Relaxed structures from a DFT study of interstitial Ag in Si3N4 (P63/m)

They can include metastable forms and reference structures, such as a clean host or a free molecule. Learned potentials proposed many of the starting structures, and made any amorphous part.

A periodic cell (AgN96Si72, charge -1), relaxed in HSE06:
169
Lattice="0 -13.173 0 11.4082 -6.5865 0 -3.8027 6.5865 11.6245" pbc="T T T"
N 8.633 -15.341 0.726
Si 5.417 -14.698 0.727
Si 10.029 -14.302 0.718
N 5.237 -12.972 0.735
N 1.399 -11.156 0.726
N 8.961 -11.233 0.746
Si -0.212 -10.47 0.729
Si 7.387 -10.515 0.73
N 0.002 -8.762 0.73
N 4.804 -8.757 0.727
Si 9.159 -8.152 0.718
Si 1.595 -8.086 0.722
Si 6.208 -7.74 0.731
N 1.399 -6.366 0.718
N 8.908 -6.41 0.736
N 5.186 -4.621 0.727
Si 3.592 -3.924 0.727
N 3.841 -2.215 0.741
Si 2.462 -1.18 0.732
N 7.56 -8.798 0.761
N 1.137 -2.303 0.778
N 10.389 -17.599 2.168
Si 7.827 -15.848 2.179
N 6.245 -15.143 2.187
N 2.406 -13.38 2.176
N 9.999 -13.386 2.189
Si 5.187 -12.027 2.185
Si 2.218 -11.655 2.175
Si 9.809 -11.663 2.187
N 3.808 -10.982 2.182
N 6.583 -11.006 2.192
Si 4.011 -9.264 2.178
N 10.043 -8.569 2.164
N 2.43 -8.549 2.178
N 6.178 -6.791 2.187
Si 1.379 -5.438 2.179
Si 8.973 -5.446 2.172
Si 6.015 -5.066 2.179
N -0.008 -4.411 2.205
N 2.801 -4.445 2.187
N 7.608 -4.389 2.182
Si 0.232 -2.702 2.175
N 8.632 -15.358 3.634
Si 5.396 -14.704 3.635
Si 10.033 -14.337 3.634
N 5.211 -12.978 3.638
N 1.377 -11.212 3.628
N 8.975 -11.212 3.643
Si -0.211 -10.513 3.626
Si 7.394 -10.502 3.637
N 0.002 -8.796 3.631
N 4.824 -8.77 3.632
N 7.61 -8.786 3.637
Si 1.592 -8.114 3.632
Si 9.208 -8.117 3.62
Si 6.227 -7.746 3.631
N 1.405 -6.391 3.635
N 9.018 -6.391 3.628
N 5.185 -4.613 3.635
Si 3.594 -3.922 3.632
N 1.019 -2.183 3.64
N 3.802 -2.204 3.632
Si 2.42 -1.162 3.628
Si 5.185 -12.029 5.089
Si 2.214 -11.66 5.081
N 3.806 -10.986 5.082
N 6.586 -11.006 5.091
Si 4.017 -9.27 5.084
N 2.431 -8.566 5.083
N -1.406 -6.8 5.088
N 6.2 -6.798 5.084
Si 1.379 -5.44 5.084
Si 8.987 -5.443 5.081
Si -1.591 -5.075 5.089
Si 6.017 -5.071 5.084
N -0.001 -4.399 5.094
N 2.783 -4.419 5.084
N 7.61 -4.399 5.078
Si 0.213 -2.682 5.087
Si 7.82 -2.683 5.084
N -1.373 -1.979 5.082
N 6.234 -1.977 5.089
N 2.394 -0.212 5.082
N -1.015 2.161 5.079
N 8.626 -15.357 6.53
N 5.216 -12.976 6.541
N 1.384 -11.199 6.529
N 8.979 -11.214 6.543
Si -0.207 -10.51 6.533
Si 7.393 -10.512 6.545
N 0 -8.791 6.535
N 4.829 -8.771 6.533
N 7.607 -8.796 6.54
Si 1.593 -8.117 6.538
Si 9.197 -8.114 6.534
Si -1.382 -7.749 6.542
Si 6.23 -7.749 6.537
N 1.409 -6.392 6.534
N 9.01 -6.392 6.531
N 5.174 -4.623 6.53
Si 3.591 -3.916 6.535
N 1.02 -2.183 6.539
N 3.808 -2.199 6.534
Si 5.406 -1.531 6.55
Si 2.423 -1.16 6.536
Si 5.17 -12.032 7.997
N 3.805 -10.975 7.983
N 6.585 -11.012 8.003
Si 4.025 -9.261 7.99
N 2.443 -8.556 7.985
N -1.396 -6.794 7.994
N 6.195 -6.799 7.982
Si 1.384 -5.44 7.987
Si -1.586 -5.069 7.995
Si 6.006 -5.076 7.986
N 0.004 -4.396 7.989
N 2.78 -4.419 7.981
N 7.598 -4.411 7.965
Si 0.208 -2.678 7.992
Si 7.838 -2.703 7.995
N -1.374 -1.963 7.989
N 6.241 -1.982 8.006
N 2.375 -0.205 7.98
Si -2.423 1.148 7.988
Si 2.213 1.52 7.987
N -1 2.14 7.977
Si 7.394 -10.47 9.441
N 0.038 -8.802 9.427
N 4.83 -8.755 9.443
N 7.607 -8.762 9.44
Si 1.614 -8.111 9.444
Si -1.341 -7.767 9.438
N 1.434 -6.386 9.437
N -2.403 -4.569 9.444
N 5.158 -4.646 9.426
Si 3.584 -3.928 9.442
N 1.001 -2.17 9.442
N 3.758 -2.211 9.409
Si -2.208 -1.5 9.445
Si 2.405 -1.153 9.437
N -2.403 0.22 9.448
N 5.104 0.177 9.433
N 1.383 1.966 9.438
Si -0.211 2.663 9.439
N -2.664 4.28 9.392
Si 6.226 -7.716 9.453
Si 5.357 -1.565 9.452
Ag 7.582 -13.165 10.893
N 3.801 -10.98 10.896
N 6.534 -10.913 10.897
Si 4.031 -9.269 10.897
N 2.451 -8.554 10.898
N -1.193 -6.803 10.897
N 6.208 -6.753 10.898
Si 1.377 -5.445 10.898
Si -1.571 -5.079 10.897
Si 6.038 -4.989 10.898
N 0.01 -4.385 10.898
N 2.779 -4.421 10.898
N 7.618 -4.312 10.897
Si 0.204 -2.67 10.897
Si 7.8 -2.478 10.897
N 6.013 -2.267 10.897
N -1.375 -1.955 10.896
N 2.372 -0.212 10.896
Si 5.166 1.125 10.897
Si -2.447 1.206 10.896
Si 2.21 1.516 10.895
N -0.988 2.148 10.895

A periodic cell (AgN96Si72, charge -2, net moment 1 μB), relaxed in HSE06:
169
Lattice="0 -13.173 0 11.4082 -6.5865 0 -3.8027 6.5865 11.6245" pbc="T T T"
Si 9.244 -8.08 0.458
N 8.63 -15.317 0.736
Si 5.409 -14.677 0.738
Si 10.033 -14.269 0.696
N 5.207 -12.958 0.732
N 1.363 -11.2 0.718
Si -0.237 -10.474 0.728
Si 7.406 -10.489 0.737
N -0.002 -8.77 0.725
N 7.613 -8.787 0.729
N 4.825 -8.748 0.728
Si 1.602 -8.136 0.729
Si 6.264 -7.739 0.722
N 1.49 -6.42 0.745
N 5.193 -4.605 0.735
Si 3.607 -3.919 0.731
N 1.108 -2.288 0.739
N 3.831 -2.201 0.73
Si 2.44 -1.189 0.734
N 8.916 -11.314 0.787
N 8.848 -6.32 0.769
N 10.051 -8.505 2.086
N 10.381 -17.575 2.182
Si 7.819 -15.814 2.19
N 6.234 -15.111 2.201
N 2.386 -13.386 2.171
N 10.037 -13.394 2.202
Si 5.185 -12.015 2.186
Si 2.207 -11.658 2.173
Si 9.801 -11.679 2.187
N 3.796 -10.983 2.174
N 6.565 -10.983 2.193
Si 4.026 -9.266 2.176
N 2.427 -8.592 2.19
N 6.181 -6.782 2.184
Si 1.381 -5.437 2.171
Si 8.948 -5.405 2.186
Si 6.018 -5.057 2.185
N -0.012 -4.407 2.183
N 2.794 -4.424 2.183
N 7.588 -4.343 2.222
Si 0.19 -2.681 2.151
Si 9.214 -8.092 3.543
Si 10.039 -14.335 3.642
N 5.202 -12.965 3.64
N 1.369 -11.216 3.626
N 8.971 -11.22 3.649
Si -0.214 -10.505 3.631
Si 7.396 -10.49 3.629
N 0.009 -8.793 3.648
N 4.826 -8.761 3.633
N 7.617 -8.778 3.617
Si 1.597 -8.112 3.634
Si 6.237 -7.739 3.623
N 1.418 -6.386 3.633
N 9.004 -6.367 3.63
N 5.175 -4.612 3.638
Si 3.589 -3.914 3.634
N 1.015 -2.188 3.617
N 3.799 -2.196 3.635
Si 2.41 -1.165 3.627
N 8.623 -15.334 3.653
Si 5.391 -14.689 3.664
N -1.375 -1.962 5.038
Si 5.182 -12.017 5.089
Si 2.211 -11.656 5.079
N 3.8 -10.974 5.072
N 6.583 -10.992 5.085
Si 4.019 -9.258 5.086
N 2.431 -8.555 5.092
N -1.4 -6.8 5.099
N 6.207 -6.793 5.08
Si 1.379 -5.43 5.083
Si 8.981 -5.435 5.084
Si -1.594 -5.075 5.091
Si 6.013 -5.068 5.086
N -0.005 -4.394 5.088
N 2.779 -4.407 5.086
N 7.603 -4.388 5.095
Si 0.204 -2.674 5.066
Si 7.806 -2.669 5.103
N 6.225 -1.957 5.126
N 2.387 -0.209 5.077
N -1.022 2.174 5.084
N 5.199 -12.952 6.539
N 1.373 -11.198 6.524
N 8.974 -11.22 6.544
Si -0.214 -10.502 6.536
Si 7.393 -10.503 6.537
N -0.002 -8.784 6.547
N 7.617 -8.792 6.518
N 4.828 -8.747 6.532
Si 1.588 -8.102 6.542
Si 9.206 -8.113 6.503
Si -1.392 -7.752 6.549
Si 6.244 -7.745 6.533
N 1.402 -6.379 6.536
N 9.024 -6.387 6.532
N 5.168 -4.629 6.528
Si 3.592 -3.904 6.542
N 1.018 -2.179 6.522
N 3.81 -2.19 6.545
Si 2.425 -1.156 6.537
N 8.618 -15.357 6.553
Si 5.408 -1.505 6.624
N 3.785 -10.929 7.947
Si 5.146 -11.991 7.984
N 6.578 -10.988 7.987
Si 4.021 -9.228 7.994
N 2.435 -8.524 7.993
N -1.414 -6.8 8.004
N 6.235 -6.807 7.974
Si 1.381 -5.427 7.99
Si -1.597 -5.072 7.997
Si 5.998 -5.092 7.988
N -0.007 -4.397 7.994
N 2.762 -4.395 7.98
N 7.594 -4.407 7.99
Si 0.22 -2.679 7.982
Si 7.794 -2.681 8.018
N -1.377 -2.005 7.96
N 2.375 -0.197 7.976
Si -2.423 1.147 7.993
Si 2.216 1.529 7.98
N -1.008 2.162 7.985
N 6.246 -1.919 8.081
Si 7.369 -10.473 9.441
N 0.028 -8.788 9.448
N 7.604 -8.77 9.442
N 4.829 -8.731 9.447
Si -1.363 -7.776 9.441
N 1.405 -6.371 9.445
N 5.112 -4.728 9.389
Si 3.603 -3.903 9.436
N 1.021 -2.162 9.431
N 3.809 -2.2 9.437
Si -2.2 -1.55 9.423
Si 2.46 -1.153 9.439
N -2.312 0.166 9.42
N 5.044 0.267 9.399
N 1.39 1.981 9.429
Si -0.196 2.668 9.438
N -2.695 4.299 9.431
Si 1.606 -8.09 9.452
Si 6.233 -7.681 9.48
N -2.439 -4.614 9.452
Si 5.441 -1.493 9.71
Ag 7.474 -13.339 10.896
N 6.546 -10.968 10.897
N 3.774 -10.928 10.897
Si 4.022 -9.23 10.903
N 2.44 -8.518 10.906
N -1.378 -6.797 10.899
N 6.221 -6.717 10.9
Si 1.403 -5.421 10.901
Si -1.568 -5.046 10.897
Si 6.046 -4.783 10.899
N 7.76 -4.499 10.897
N 0.015 -4.384 10.897
N 2.784 -4.401 10.899
N 6.088 -2.853 10.898
Si 7.839 -2.767 10.897
Si 0.234 -2.663 10.892
N -1.373 -2.003 10.89
N 2.374 -0.195 10.893
Si -2.324 1.075 10.895
Si 5.107 1.14 10.897
Si 2.208 1.529 10.895
N -0.942 2.126 10.896
